Relaxed structures from a DFT study of these cases:
- a 2-atom Sn cluster on bare Si(100), with buckled dimers (p(2×2))
- a single Sn adatom on bare Si(100), with buckled dimers (p(2×2))
- a 3-atom Sn cluster on bare Si(100), with buckled dimers (p(2×2))
- a 4-atom Sn cluster on bare Si(100), with buckled dimers (p(2×2))
- a 5-atom Sn cluster on bare Si(100), with buckled dimers (p(2×2))
- a 6-atom Sn cluster on bare Si(100), with buckled dimers (p(2×2))

They can include metastable forms and reference structures, such as a clean host or a free molecule. Learned potentials proposed many of the starting structures, and made any amorphous part.

A slab (H16Si56Sn5), relaxed in PBEsol with the first 32 atoms held:
77
Lattice="10.8715 0 0 0 10.8715 0 0 0 27.7" pbc="T T F"
H 0.814 0.798 2.007
H 6.227 0.815 2
H 1.92 1.904 2.007
H 7.338 1.927 2
H 3.515 3.532 2.007
H 8.969 3.509 2
H 4.622 4.638 2.007
H 10.08 4.621 2
H 6.25 6.233 2.007
H 0.791 6.251 2
H 7.356 7.34 2.007
H 1.903 7.362 2
H 3.533 8.945 2
H 8.951 8.968 2.007
H 4.644 10.056 2
H 10.057 10.074 2.007
Si 0 0 2.928
Si 5.436 0 2.928
Si 2.718 2.718 2.928
Si 8.154 2.718 2.928
Si 0 5.436 2.928
Si 5.436 5.436 2.928
Si 2.718 8.154 2.928
Si 8.154 8.154 2.928
Si 4.077 1.359 4.287
Si 9.513 1.359 4.287
Si 1.359 4.077 4.287
Si 6.795 4.077 4.287
Si 4.077 6.795 4.287
Si 9.513 6.795 4.287
Si 1.359 9.513 4.287
Si 6.795 9.513 4.287
Si 8.117 0.006 5.641
Si 5.455 2.676 5.646
Si 10.861 2.763 5.642
Si 2.68 5.444 5.642
Si 8.194 5.418 5.639
Si 0.009 8.115 5.641
Si 5.423 8.196 5.639
Si 2.75 10.868 5.635
Si 1.405 1.412 6.91
Si 4.023 4.02 6.915
Si 6.839 6.835 6.901
Si 9.458 9.455 6.916
Si 6.782 1.328 7.089
Si 9.545 4.108 7.089
Si 1.325 6.765 7.078
Si 4.098 9.549 7.067
Si 5.478 5.387 8.066
Si 0.005 10.859 8.053
Si 2.741 2.695 8.376
Si 8.166 2.719 8.4
Si 8.163 8.111 8.36
Si 2.703 8.169 8.365
Si 5.423 0.001 8.556
Si 0.004 5.446 8.582
Si 9.663 1.294 9.541
Si 4.176 6.7 9.494
Si 1.3 9.654 9.535
Si 6.722 4.165 9.57
Si 6.827 9.396 9.815
Si 4.041 1.427 9.907
Si 1.436 4.001 9.86
Si 9.434 6.843 9.917
Si 8.705 10.4 10.85
Si 3.385 4.918 10.894
Si 5.934 7.482 10.923
Si 10.495 8.756 10.937
Si 2.181 0.392 11.005
Si 0.49 2.123 10.966
Si 5.137 3.237 11.04
Si 7.632 5.748 11.06
Sn 3.604 7.235 12.208
Sn 9.276 1.766 12.565
Sn 7.03 3.849 13.003
Sn 1.66 9.459 12.964
Sn 9.469 9.814 13.402

A slab (H16Si56Sn5), relaxed in rev-vdW-DF2 with the first 32 atoms held:
77
Lattice="10.8715 0 0 0 10.8715 0 0 0 27.7" pbc="T T F"
H 0.814 0.798 2.007
H 6.227 0.815 2
H 1.92 1.904 2.007
H 7.338 1.927 2
H 3.515 3.532 2.007
H 8.969 3.509 2
H 4.622 4.638 2.007
H 10.08 4.621 2
H 6.25 6.233 2.007
H 0.791 6.251 2
H 7.356 7.34 2.007
H 1.903 7.362 2
H 3.533 8.945 2
H 8.951 8.968 2.007
H 4.644 10.056 2
H 10.057 10.074 2.007
Si 0 0 2.928
Si 5.436 0 2.928
Si 2.718 2.718 2.928
Si 8.154 2.718 2.928
Si 0 5.436 2.928
Si 5.436 5.436 2.928
Si 2.718 8.154 2.928
Si 8.154 8.154 2.928
Si 4.077 1.359 4.287
Si 9.513 1.359 4.287
Si 1.359 4.077 4.287
Si 6.795 4.077 4.287
Si 4.077 6.795 4.287
Si 9.513 6.795 4.287
Si 1.359 9.513 4.287
Si 6.795 9.513 4.287
Si 2.748 10.869 5.649
Si 8.119 0.004 5.655
Si 5.453 2.678 5.66
Si 10.863 2.762 5.655
Si 2.682 5.443 5.657
Si 8.192 5.42 5.653
Si 0.008 8.116 5.654
Si 5.423 8.194 5.652
Si 1.401 1.408 6.937
Si 4.028 4.025 6.944
Si 6.835 6.833 6.929
Si 9.464 9.46 6.942
Si 6.785 1.332 7.112
Si 9.542 4.104 7.112
Si 1.33 6.77 7.102
Si 4.094 9.546 7.091
Si 5.478 5.39 8.116
Si 0.006 10.86 8.104
Si 2.739 2.696 8.407
Si 8.168 2.717 8.444
Si 8.163 8.114 8.392
Si 2.704 8.169 8.413
Si 5.423 0.001 8.585
Si 0.004 5.447 8.611
Si 9.662 1.292 9.604
Si 6.724 4.165 9.628
Si 4.175 6.701 9.561
Si 1.297 9.655 9.598
Si 1.432 4.004 9.906
Si 6.829 9.405 9.86
Si 4.043 1.424 9.95
Si 9.439 6.843 9.962
Si 8.693 10.414 10.931
Si 0.484 2.133 11.038
Si 3.374 4.921 10.969
Si 5.935 7.498 10.993
Si 10.498 8.75 11.015
Si 2.187 0.39 11.075
Si 5.144 3.229 11.108
Si 7.641 5.745 11.128
Sn 3.608 7.235 12.323
Sn 9.29 1.781 12.703
Sn 7.007 3.869 13.136
Sn 1.662 9.484 13.102
Sn 9.399 9.792 13.508

A slab (H16Si56Sn5), relaxed in PBEsol with the first 32 atoms held:
77
Lattice="10.8715 0 0 0 10.8715 0 0 0 27.7" pbc="T T F"
H 0.814 0.798 2.007
H 6.227 0.815 2
H 1.92 1.904 2.007
H 7.338 1.927 2
H 3.515 3.532 2.007
H 8.969 3.509 2
H 4.622 4.638 2.007
H 10.08 4.621 2
H 6.25 6.233 2.007
H 0.791 6.251 2
H 7.356 7.34 2.007
H 1.903 7.362 2
H 3.533 8.945 2
H 8.951 8.968 2.007
H 4.644 10.056 2
H 10.057 10.074 2.007
Si 0 0 2.928
Si 5.436 0 2.928
Si 2.718 2.718 2.928
Si 8.154 2.718 2.928
Si 0 5.436 2.928
Si 5.436 5.436 2.928
Si 2.718 8.154 2.928
Si 8.154 8.154 2.928
Si 4.077 1.359 4.287
Si 9.513 1.359 4.287
Si 1.359 4.077 4.287
Si 6.795 4.077 4.287
Si 4.077 6.795 4.287
Si 9.513 6.795 4.287
Si 1.359 9.513 4.287
Si 6.795 9.513 4.287
Si 8.145 0.006 5.638
Si 5.457 2.667 5.636
Si 10.844 2.752 5.642
Si 8.189 5.433 5.638
Si 2.687 5.453 5.629
Si 5.406 8.191 5.636
Si 0.024 8.115 5.651
Si 2.744 10.864 5.652
Si 1.359 1.384 6.929
Si 4.047 4.041 6.88
Si 6.826 6.846 6.896
Si 9.495 9.481 6.937
Si 6.787 1.313 7.064
Si 9.541 4.118 7.078
Si 1.362 6.772 7.084
Si 4.077 9.52 7.088
Si 5.459 5.412 8.081
Si 0.064 10.805 8.213
Si 2.671 2.762 8.294
Si 8.136 8.167 8.319
Si 8.143 2.725 8.374
Si 0.005 5.468 8.541
Si 2.718 8.146 8.456
Si 5.466 10.821 8.518
Si 9.603 1.317 9.563
Si 6.706 4.141 9.572
Si 4.21 6.679 9.552
Si 4.035 1.429 9.694
Si 9.497 6.963 9.774
Si 1.173 9.389 9.791
Si 1.415 4.042 9.86
Si 6.883 9.442 9.896
Si 1.991 0.588 10.421
Si 7.707 5.839 10.833
Si 4.977 3.232 10.881
Si 3.354 4.979 10.924
Si 5.952 7.474 10.919
Si 8.861 10.328 10.892
Si 0.4 2.216 10.994
Si 10.453 8.527 11.324
Sn 8.822 1.761 12.339
Sn 4.909 5.981 12.935
Sn 8.38 4.671 13.148
Sn 6.024 2.429 13.169
Sn 6.181 4.609 15.08

A slab (H16Si56Sn5), relaxed in rev-vdW-DF2 with the first 32 atoms held:
77
Lattice="10.8715 0 0 0 10.8715 0 0 0 27.7" pbc="T T F"
H 0.814 0.798 2.007
H 6.227 0.815 2
H 1.92 1.904 2.007
H 7.338 1.927 2
H 3.515 3.532 2.007
H 8.969 3.509 2
H 4.622 4.638 2.007
H 10.08 4.621 2
H 6.25 6.233 2.007
H 0.791 6.251 2
H 7.356 7.34 2.007
H 1.903 7.362 2
H 3.533 8.945 2
H 8.951 8.968 2.007
H 4.644 10.056 2
H 10.057 10.074 2.007
Si 0 0 2.928
Si 5.436 0 2.928
Si 2.718 2.718 2.928
Si 8.154 2.718 2.928
Si 0 5.436 2.928
Si 5.436 5.436 2.928
Si 2.718 8.154 2.928
Si 8.154 8.154 2.928
Si 4.077 1.359 4.287
Si 9.513 1.359 4.287
Si 1.359 4.077 4.287
Si 6.795 4.077 4.287
Si 4.077 6.795 4.287
Si 9.513 6.795 4.287
Si 1.359 9.513 4.287
Si 6.795 9.513 4.287
Si 5.456 2.669 5.648
Si 2.687 5.452 5.644
Si 5.41 8.189 5.65
Si 8.144 0.008 5.653
Si 10.844 2.75 5.657
Si 8.187 5.434 5.652
Si 0.022 8.117 5.663
Si 2.744 10.865 5.664
Si 4.053 4.046 6.907
Si 6.823 6.841 6.924
Si 1.359 1.381 6.956
Si 9.495 9.483 6.961
Si 6.79 1.322 7.091
Si 9.534 4.111 7.103
Si 1.36 6.774 7.107
Si 4.079 9.521 7.109
Si 5.461 5.412 8.128
Si 2.672 2.764 8.323
Si 0.059 10.806 8.251
Si 8.145 2.724 8.431
Si 8.137 8.168 8.353
Si 2.722 8.146 8.49
Si 10.867 5.467 8.573
Si 5.463 10.831 8.551
Si 9.604 1.306 9.63
Si 6.704 4.146 9.641
Si 4.208 6.679 9.606
Si 4.038 1.441 9.748
Si 9.486 6.953 9.826
Si 1.184 9.393 9.838
Si 1.414 4.048 9.902
Si 6.879 9.45 9.938
Si 2.017 0.577 10.533
Si 7.699 5.842 10.922
Si 4.973 3.237 10.962
Si 3.334 4.998 11.003
Si 5.933 7.497 10.994
Si 8.85 10.325 10.977
Si 0.406 2.22 11.063
Si 10.474 8.502 11.392
Sn 8.819 1.755 12.459
Sn 4.818 6.081 13.06
Sn 5.977 2.41 13.289
Sn 8.393 4.709 13.284
Sn 6.12 4.648 15.193

A slab (H16Si56Sn6), relaxed in r2SCAN+rVV10 with the first 32 atoms held:
78
Lattice="10.8715 0 0 0 10.8715 0 0 0 27.7" pbc="T T F"
H 0.814 0.798 2.007
H 6.227 0.815 2
H 1.92 1.904 2.007
H 7.338 1.927 2
H 3.515 3.532 2.007
H 8.969 3.509 2
H 4.622 4.638 2.007
H 10.08 4.621 2
H 6.25 6.233 2.007
H 0.791 6.251 2
H 7.356 7.34 2.007
H 1.903 7.362 2
H 3.533 8.945 2
H 8.951 8.968 2.007
H 4.644 10.056 2
H 10.057 10.074 2.007
Si 0 0 2.928
Si 5.436 0 2.928
Si 2.718 2.718 2.928
Si 8.154 2.718 2.928
Si 0 5.436 2.928
Si 5.436 5.436 2.928
Si 2.718 8.154 2.928
Si 8.154 8.154 2.928
Si 4.077 1.359 4.287
Si 9.513 1.359 4.287
Si 1.359 4.077 4.287
Si 6.795 4.077 4.287
Si 4.077 6.795 4.287
Si 9.513 6.795 4.287
Si 1.359 9.513 4.287
Si 6.795 9.513 4.287
Si 5.465 2.699 5.641
Si 10.836 2.735 5.637
Si 8.168 5.409 5.638
Si 2.705 5.468 5.638
Si 0.032 8.135 5.638
Si 2.733 10.847 5.642
Si 8.14 0.024 5.654
Si 5.409 8.172 5.653
Si 1.336 1.343 6.909
Si 4.096 4.096 6.909
Si 6.774 6.763 6.928
Si 9.548 9.53 6.928
Si 6.799 1.37 7.092
Si 9.491 4.062 7.073
Si 1.378 6.814 7.073
Si 4.063 9.512 7.092
Si 2.697 2.739 8.157
Si 8.213 8.095 8.176
Si 5.44 5.409 8.303
Si 0.027 10.868 8.303
Si 0.009 5.427 8.409
Si 5.413 0.023 8.475
Si 8.139 2.724 8.527
Si 2.712 8.169 8.527
Si 1.427 4.009 9.646
Si 6.896 9.412 9.604
Si 3.949 1.487 9.671
Si 9.474 6.834 9.675
Si 9.606 1.318 9.769
Si 6.717 4.136 9.843
Si 4.118 6.702 9.769
Si 1.3 9.59 9.843
Si 6.028 7.545 10.839
Si 8.762 10.28 10.839
Si 0.513 2.307 10.946
Si 3.128 4.924 10.946
Si 2.228 0.571 11.003
Si 4.864 3.209 11.002
Si 7.763 5.923 10.976
Si 10.384 8.545 10.975
Sn 6.515 9.793 12.383
Sn 4.226 1.21 13.007
Sn 1.29 1.804 13.383
Sn 3.632 4.146 13.383
Sn 7.099 6.909 13.362
Sn 9.399 9.208 13.362

A slab (H16Si56Sn6), relaxed in r2SCAN+rVV10 with the first 32 atoms held:
78
Lattice="10.8715 0 0 0 10.8715 0 0 0 27.7" pbc="T T F"
H 0.814 0.798 2.007
H 6.227 0.815 2
H 1.92 1.904 2.007
H 7.338 1.927 2
H 3.515 3.532 2.007
H 8.969 3.509 2
H 4.622 4.638 2.007
H 10.08 4.621 2
H 6.25 6.233 2.007
H 0.791 6.251 2
H 7.356 7.34 2.007
H 1.903 7.362 2
H 3.533 8.945 2
H 8.951 8.968 2.007
H 4.644 10.056 2
H 10.057 10.074 2.007
Si 0 0 2.928
Si 5.436 0 2.928
Si 2.718 2.718 2.928
Si 8.154 2.718 2.928
Si 0 5.436 2.928
Si 5.436 5.436 2.928
Si 2.718 8.154 2.928
Si 8.154 8.154 2.928
Si 4.077 1.359 4.287
Si 9.513 1.359 4.287
Si 1.359 4.077 4.287
Si 6.795 4.077 4.287
Si 4.077 6.795 4.287
Si 9.513 6.795 4.287
Si 1.359 9.513 4.287
Si 6.795 9.513 4.287
Si 8.139 0.025 5.642
Si 5.463 2.701 5.636
Si 8.185 5.4 5.634
Si 2.7 5.462 5.641
Si 0.031 8.131 5.641
Si 5.403 8.177 5.639
Si 10.849 2.732 5.652
Si 2.718 10.861 5.656
Si 4.077 4.074 6.909
Si 6.789 6.776 6.888
Si 9.545 9.539 6.917
Si 1.342 1.361 6.966
Si 6.811 1.379 7.071
Si 9.51 4.066 7.089
Si 1.362 6.795 7.084
Si 4.051 9.5 7.077
Si 2.72 2.739 8.249
Si 5.447 5.42 8.225
Si 8.214 8.1 8.157
Si 10.865 -0.001 8.323
Si 5.407 0.033 8.417
Si 8.159 2.717 8.522
Si 0.015 5.418 8.472
Si 2.677 8.169 8.518
Si 6.897 9.458 9.542
Si 3.987 1.415 9.709
Si 1.426 4 9.748
Si 4.136 6.701 9.692
Si 9.457 6.858 9.698
Si 9.621 1.342 9.824
Si 6.712 4.152 9.761
Si 1.282 9.603 9.838
Si 6.001 7.613 10.749
Si 8.699 10.297 10.845
Si 4.931 3.169 10.922
Si 7.689 5.949 10.909
Si 2.26 0.514 11.008
Si 0.565 2.244 11.029
Si 3.23 4.922 10.953
Si 10.349 8.587 10.994
Sn 6.347 9.907 12.324
Sn 3.808 3.458 13.251
Sn 6.949 6.929 13.252
Sn 1.548 1.481 13.404
Sn 3.822 6.345 13.36
Sn 9.257 9.171 13.382

A slab (H16Si56Sn6, net moment 1 μB), relaxed in r2SCAN+rVV10 with the first 32 atoms held:
78
Lattice="10.8715 0 0 0 10.8715 0 0 0 27.7" pbc="T T F"
H 0.814 0.798 2.007
H 6.227 0.815 2
H 1.92 1.904 2.007
H 7.338 1.927 2
H 3.515 3.532 2.007
H 8.969 3.509 2
H 4.622 4.638 2.007
H 10.08 4.621 2
H 6.25 6.233 2.007
H 0.791 6.251 2
H 7.356 7.34 2.007
H 1.903 7.362 2
H 3.533 8.945 2
H 8.951 8.968 2.007
H 4.644 10.056 2
H 10.057 10.074 2.007
Si 0 0 2.928
Si 5.436 0 2.928
Si 2.718 2.718 2.928
Si 8.154 2.718 2.928
Si 0 5.436 2.928
Si 5.436 5.436 2.928
Si 2.718 8.154 2.928
Si 8.154 8.154 2.928
Si 4.077 1.359 4.287
Si 9.513 1.359 4.287
Si 1.359 4.077 4.287
Si 6.795 4.077 4.287
Si 4.077 6.795 4.287
Si 9.513 6.795 4.287
Si 1.359 9.513 4.287
Si 6.795 9.513 4.287
Si 8.124 0.023 5.639
Si 10.858 2.74 5.65
Si 2.701 5.445 5.65
Si 8.185 5.403 5.631
Si 0.037 8.119 5.631
Si 5.409 8.188 5.639
Si 5.445 2.704 5.654
Si 2.728 10.867 5.654
Si 6.789 6.777 6.881
Si 9.534 9.515 6.881
Si 1.366 1.381 6.962
Si 4.058 4.067 6.962
Si 6.782 1.36 7.078
Si 9.523 4.08 7.076
Si 1.36 6.781 7.076
Si 4.073 9.528 7.078
Si 8.198 8.11 8.146
Si 10.84 0.017 8.236
Si 5.419 5.467 8.236
Si 2.723 2.713 8.342
Si 5.416 0.02 8.498
Si 8.14 2.734 8.452
Si 0.031 5.405 8.496
Si 2.702 8.168 8.452
Si 6.912 9.396 9.584
Si 9.554 1.32 9.716
Si 6.7 4.151 9.69
Si 4.117 6.754 9.716
Si 9.457 6.851 9.7
Si 1.286 9.608 9.69
Si 1.43 4.006 9.84
Si 4.013 1.423 9.851
Si 7.654 5.933 10.846
Si 10.375 8.654 10.846
Si 5.923 7.699 10.877
Si 8.608 10.385 10.877
Si 2.182 0.464 10.986
Si 0.442 2.197 10.984
Si 4.972 3.255 10.985
Si 3.238 4.995 10.984
Sn 6.62 9.688 12.866
Sn 6.586 6.364 13.173
Sn 9.944 9.722 13.173
Sn 1.097 1.139 13.353
Sn 4.298 4.339 13.352
Sn 8.194 8.114 14.926

A slab (H16Si56Sn6), relaxed in r2SCAN+rVV10 with the first 32 atoms held:
78
Lattice="10.8715 0 0 0 10.8715 0 0 0 27.7" pbc="T T F"
H 0.814 0.798 2.007
H 6.227 0.815 2
H 1.92 1.904 2.007
H 7.338 1.927 2
H 3.515 3.532 2.007
H 8.969 3.509 2
H 4.622 4.638 2.007
H 10.08 4.621 2
H 6.25 6.233 2.007
H 0.791 6.251 2
H 7.356 7.34 2.007
H 1.903 7.362 2
H 3.533 8.945 2
H 8.951 8.968 2.007
H 4.644 10.056 2
H 10.057 10.074 2.007
Si 0 0 2.928
Si 5.436 0 2.928
Si 2.718 2.718 2.928
Si 8.154 2.718 2.928
Si 0 5.436 2.928
Si 5.436 5.436 2.928
Si 2.718 8.154 2.928
Si 8.154 8.154 2.928
Si 4.077 1.359 4.287
Si 9.513 1.359 4.287
Si 1.359 4.077 4.287
Si 6.795 4.077 4.287
Si 4.077 6.795 4.287
Si 9.513 6.795 4.287
Si 1.359 9.513 4.287
Si 6.795 9.513 4.287
Si 8.111 0.02 5.638
Si 5.449 2.699 5.647
Si 10.851 2.764 5.64
Si 8.175 5.421 5.648
Si 0.029 8.116 5.634
Si 5.424 8.18 5.647
Si 2.748 10.849 5.637
Si 2.697 5.444 5.655
Si 1.384 1.388 6.889
Si 6.807 6.806 6.938
Si 9.487 9.482 6.875
Si 4.076 4.067 6.952
Si 6.769 1.355 7.085
Si 9.526 4.105 7.093
Si 1.36 6.787 7.091
Si 4.078 9.508 7.083
Si 10.837 0.024 8.092
Si 5.423 5.466 8.242
Si 2.733 2.689 8.29
Si 8.191 8.137 8.277
Si 8.136 2.738 8.435
Si 0.01 5.463 8.538
Si 2.719 8.15 8.479
Si 5.412 10.858 8.512
Si 9.572 1.277 9.592
Si 1.231 9.64 9.565
Si 6.739 4.186 9.67
Si 6.867 9.421 9.72
Si 3.999 1.401 9.831
Si 1.454 4.004 9.752
Si 4.143 6.729 9.781
Si 9.44 6.871 9.848
Si 2.07 0.481 10.939
Si 0.393 2.236 10.885
Si 6.005 7.598 10.913
Si 10.396 8.794 10.941
Si 8.626 10.442 10.892
Si 5.032 3.191 10.958
Si 3.287 4.878 10.955
Si 7.684 5.859 11.076
Sn 6.796 2.907 12.902
Sn 0.655 10.232 12.936
Sn 10.052 2.856 13.139
Sn 8.002 0.391 13.319
Sn 8.291 5.246 13.636
Sn 10.248 0.774 15.144

A slab (H16Si56Sn6), relaxed in PBEsol with the first 32 atoms held:
78
Lattice="10.8715 0 0 0 10.8715 0 0 0 27.7" pbc="T T F"
H 0.814 0.798 2.007
H 6.227 0.815 2
H 1.92 1.904 2.007
H 7.338 1.927 2
H 3.515 3.532 2.007
H 8.969 3.509 2
H 4.622 4.638 2.007
H 10.08 4.621 2
H 6.25 6.233 2.007
H 0.791 6.251 2
H 7.356 7.34 2.007
H 1.903 7.362 2
H 3.533 8.945 2
H 8.951 8.968 2.007
H 4.644 10.056 2
H 10.057 10.074 2.007
Si 0 0 2.928
Si 5.436 0 2.928
Si 2.718 2.718 2.928
Si 8.154 2.718 2.928
Si 0 5.436 2.928
Si 5.436 5.436 2.928
Si 2.718 8.154 2.928
Si 8.154 8.154 2.928
Si 4.077 1.359 4.287
Si 9.513 1.359 4.287
Si 1.359 4.077 4.287
Si 6.795 4.077 4.287
Si 4.077 6.795 4.287
Si 9.513 6.795 4.287
Si 1.359 9.513 4.287
Si 6.795 9.513 4.287
Si 8.138 0.025 5.637
Si 5.463 2.702 5.633
Si 10.85 2.731 5.649
Si 8.187 5.398 5.63
Si 2.7 5.463 5.637
Si 0.03 8.132 5.639
Si 5.402 8.177 5.635
Si 2.716 10.861 5.652
Si 4.076 4.076 6.906
Si 6.787 6.773 6.883
Si 9.546 9.544 6.914
Si 1.34 1.359 6.963
Si 6.814 1.381 7.061
Si 9.508 4.064 7.079
Si 1.364 6.796 7.074
Si 4.047 9.497 7.066
Si 8.219 8.093 8.146
Si 2.722 2.736 8.244
Si 5.449 5.418 8.225
Si 10.865 0 8.324
Si 5.404 0.034 8.394
Si 8.159 2.719 8.51
Si 0.017 5.416 8.452
Si 2.673 8.172 8.506
Si 6.893 9.461 9.511
Si 3.991 1.407 9.692
Si 1.423 4.001 9.727
Si 4.128 6.702 9.678
Si 9.465 6.854 9.681
Si 9.623 1.354 9.811
Si 6.714 4.147 9.752
Si 1.288 9.604 9.828
Si 6.009 7.606 10.717
Si 8.709 10.291 10.796
Si 4.927 3.162 10.903
Si 3.238 4.904 10.923
Si 7.695 5.95 10.89
Si 2.265 0.517 10.996
Si 0.578 2.24 11.008
Si 10.351 8.587 10.974
Sn 6.352 9.901 12.283
Sn 3.787 3.469 13.23
Sn 6.975 6.942 13.227
Sn 3.883 6.361 13.283
Sn 9.239 9.184 13.347
Sn 1.548 1.484 13.383

A slab (H16Si56Sn6), relaxed in rev-vdW-DF2 with the first 32 atoms held:
78
Lattice="10.8715 0 0 0 10.8715 0 0 0 27.7" pbc="T T F"
H 0.814 0.798 2.007
H 6.227 0.815 2
H 1.92 1.904 2.007
H 7.338 1.927 2
H 3.515 3.532 2.007
H 8.969 3.509 2
H 4.622 4.638 2.007
H 10.08 4.621 2
H 6.25 6.233 2.007
H 0.791 6.251 2
H 7.356 7.34 2.007
H 1.903 7.362 2
H 3.533 8.945 2
H 8.951 8.968 2.007
H 4.644 10.056 2
H 10.057 10.074 2.007
Si 0 0 2.928
Si 5.436 0 2.928
Si 2.718 2.718 2.928
Si 8.154 2.718 2.928
Si 0 5.436 2.928
Si 5.436 5.436 2.928
Si 2.718 8.154 2.928
Si 8.154 8.154 2.928
Si 4.077 1.359 4.287
Si 9.513 1.359 4.287
Si 1.359 4.077 4.287
Si 6.795 4.077 4.287
Si 4.077 6.795 4.287
Si 9.513 6.795 4.287
Si 1.359 9.513 4.287
Si 6.795 9.513 4.287
Si 5.461 2.702 5.647
Si 8.185 5.4 5.643
Si 5.404 8.177 5.649
Si 8.138 0.024 5.651
Si 10.85 2.731 5.663
Si 2.7 5.461 5.652
Si 0.031 8.131 5.651
Si 2.718 10.861 5.665
Si 4.076 4.074 6.932
Si 6.789 6.774 6.908
Si 9.546 9.539 6.936
Si 1.343 1.361 6.987
Si 6.81 1.379 7.087
Si 9.509 4.067 7.105
Si 1.361 6.793 7.101
Si 4.051 9.501 7.095
Si 8.216 8.097 8.184
Si 2.72 2.74 8.283
Si 5.448 5.42 8.258
Si 5.407 0.033 8.444
Si 10.864 0 8.35
Si 8.156 2.72 8.545
Si 0.012 5.418 8.499
Si 2.676 8.169 8.541
Si 6.9 9.456 9.576
Si 4.134 6.703 9.729
Si 9.457 6.859 9.741
Si 3.987 1.411 9.751
Si 1.419 4 9.787
Si 6.713 4.152 9.801
Si 9.62 1.349 9.854
Si 1.284 9.603 9.869
Si 5.997 7.622 10.805
Si 8.695 10.305 10.886
Si 4.934 3.163 10.977
Si 3.223 4.924 11
Si 7.694 5.944 10.969
Si 10.358 8.584 11.047
Si 2.264 0.504 11.063
Si 0.557 2.246 11.082
Sn 6.321 9.937 12.395
Sn 3.811 3.457 13.337
Sn 6.955 6.929 13.339
Sn 3.788 6.381 13.403
Sn 1.523 1.458 13.483
Sn 9.269 9.203 13.455

A slab (H16Si56Sn6), relaxed in PBEsol with the first 32 atoms held:
78
Lattice="10.8715 0 0 0 10.8715 0 0 0 27.7" pbc="T T F"
H 0.814 0.798 2.007
H 6.227 0.815 2
H 1.92 1.904 2.007
H 7.338 1.927 2
H 3.515 3.532 2.007
H 8.969 3.509 2
H 4.622 4.638 2.007
H 10.08 4.621 2
H 6.25 6.233 2.007
H 0.791 6.251 2
H 7.356 7.34 2.007
H 1.903 7.362 2
H 3.533 8.945 2
H 8.951 8.968 2.007
H 4.644 10.056 2
H 10.057 10.074 2.007
Si 0 0 2.928
Si 5.436 0 2.928
Si 2.718 2.718 2.928
Si 8.154 2.718 2.928
Si 0 5.436 2.928
Si 5.436 5.436 2.928
Si 2.718 8.154 2.928
Si 8.154 8.154 2.928
Si 4.077 1.359 4.287
Si 9.513 1.359 4.287
Si 1.359 4.077 4.287
Si 6.795 4.077 4.287
Si 4.077 6.795 4.287
Si 9.513 6.795 4.287
Si 1.359 9.513 4.287
Si 6.795 9.513 4.287
Si 8.105 0.026 5.631
Si 5.444 2.715 5.649
Si 10.853 2.761 5.637
Si 8.189 5.408 5.642
Si 0.03 8.112 5.627
Si 5.426 8.177 5.645
Si 2.749 10.842 5.634
Si 2.693 5.45 5.652
Si 1.4 1.394 6.881
Si 6.824 6.798 6.92
Si 9.493 9.491 6.857
Si 4.072 4.088 6.964
Si 6.761 1.357 7.071
Si 9.539 4.101 7.096
Si 1.35 6.782 7.084
Si 4.074 9.494 7.077
Si 10.849 0.023 8.078
Si 2.725 2.699 8.29
Si 5.452 5.488 8.263
Si 8.218 8.121 8.255
Si 8.137 2.724 8.415
Si 5.386 0.005 8.484
Si 0.043 5.434 8.543
Si 2.721 8.13 8.469
Si 1.238 9.628 9.547
Si 9.564 1.26 9.569
Si 6.733 4.137 9.666
Si 6.858 9.442 9.666
Si 4.003 1.424 9.822
Si 1.541 4.042 9.774
Si 3.975 6.59 9.825
Si 9.466 6.854 9.827
Si 6.041 7.402 10.453
Si 0.403 2.249 10.818
Si 2.061 0.493 10.896
Si 4.937 3.275 10.938
Si 10.4 8.787 10.924
Si 8.634 10.409 10.873
Si 7.726 5.797 11.041
Si 3.15 4.932 11.318
Sn 6.788 2.9 12.772
Sn 0.612 10.311 12.9
Sn 10.044 2.847 13.072
Sn 7.996 0.392 13.284
Sn 8.27 5.204 13.626
Sn 10.218 0.811 15.121

A slab (H16Si56Sn6), relaxed in rev-vdW-DF2 with the first 32 atoms held:
78
Lattice="10.8715 0 0 0 10.8715 0 0 0 27.7" pbc="T T F"
H 0.814 0.798 2.007
H 6.227 0.815 2
H 1.92 1.904 2.007
H 7.338 1.927 2
H 3.515 3.532 2.007
H 8.969 3.509 2
H 4.622 4.638 2.007
H 10.08 4.621 2
H 6.25 6.233 2.007
H 0.791 6.251 2
H 7.356 7.34 2.007
H 1.903 7.362 2
H 3.533 8.945 2
H 8.951 8.968 2.007
H 4.644 10.056 2
H 10.057 10.074 2.007
Si 0 0 2.928
Si 5.436 0 2.928
Si 2.718 2.718 2.928
Si 8.154 2.718 2.928
Si 0 5.436 2.928
Si 5.436 5.436 2.928
Si 2.718 8.154 2.928
Si 8.154 8.154 2.928
Si 4.077 1.359 4.287
Si 9.513 1.359 4.287
Si 1.359 4.077 4.287
Si 6.795 4.077 4.287
Si 4.077 6.795 4.287
Si 9.513 6.795 4.287
Si 1.359 9.513 4.287
Si 6.795 9.513 4.287
Si 8.112 0.019 5.646
Si 10.851 2.763 5.65
Si 0.032 8.115 5.642
Si 2.748 10.849 5.648
Si 5.45 2.7 5.658
Si 2.7 5.441 5.664
Si 8.172 5.422 5.66
Si 5.425 8.178 5.658
Si 1.383 1.388 6.909
Si 9.49 9.482 6.891
Si 4.079 4.071 6.977
Si 6.804 6.807 6.964
Si 6.771 1.354 7.1
Si 9.524 4.103 7.109
Si 1.361 6.785 7.103
Si 4.08 9.508 7.098
Si 10.836 0.023 8.123
Si 2.738 2.685 8.317
Si 5.427 5.465 8.288
Si 8.196 8.137 8.303
Si 8.138 2.732 8.464
Si 2.719 8.148 8.498
Si 5.418 10.857 8.532
Si 0.012 5.46 8.556
Si 9.572 1.274 9.638
Si 1.235 9.634 9.598
Si 6.747 4.174 9.715
Si 6.868 9.422 9.75
Si 1.454 4.006 9.782
Si 4.129 6.735 9.83
Si 4.007 1.395 9.864
Si 9.443 6.862 9.877
Si 0.403 2.232 10.929
Si 8.628 10.436 10.947
Si 2.08 0.47 10.983
Si 5.027 3.191 11.006
Si 3.266 4.888 11.023
Si 5.998 7.605 10.957
Si 10.405 8.78 10.985
Si 7.685 5.856 11.117
Sn 6.807 2.902 12.96
Sn 0.683 10.197 13.017
Sn 10.103 2.857 13.227
Sn 7.983 0.333 13.415
Sn 8.293 5.272 13.702
Sn 10.27 0.751 15.243
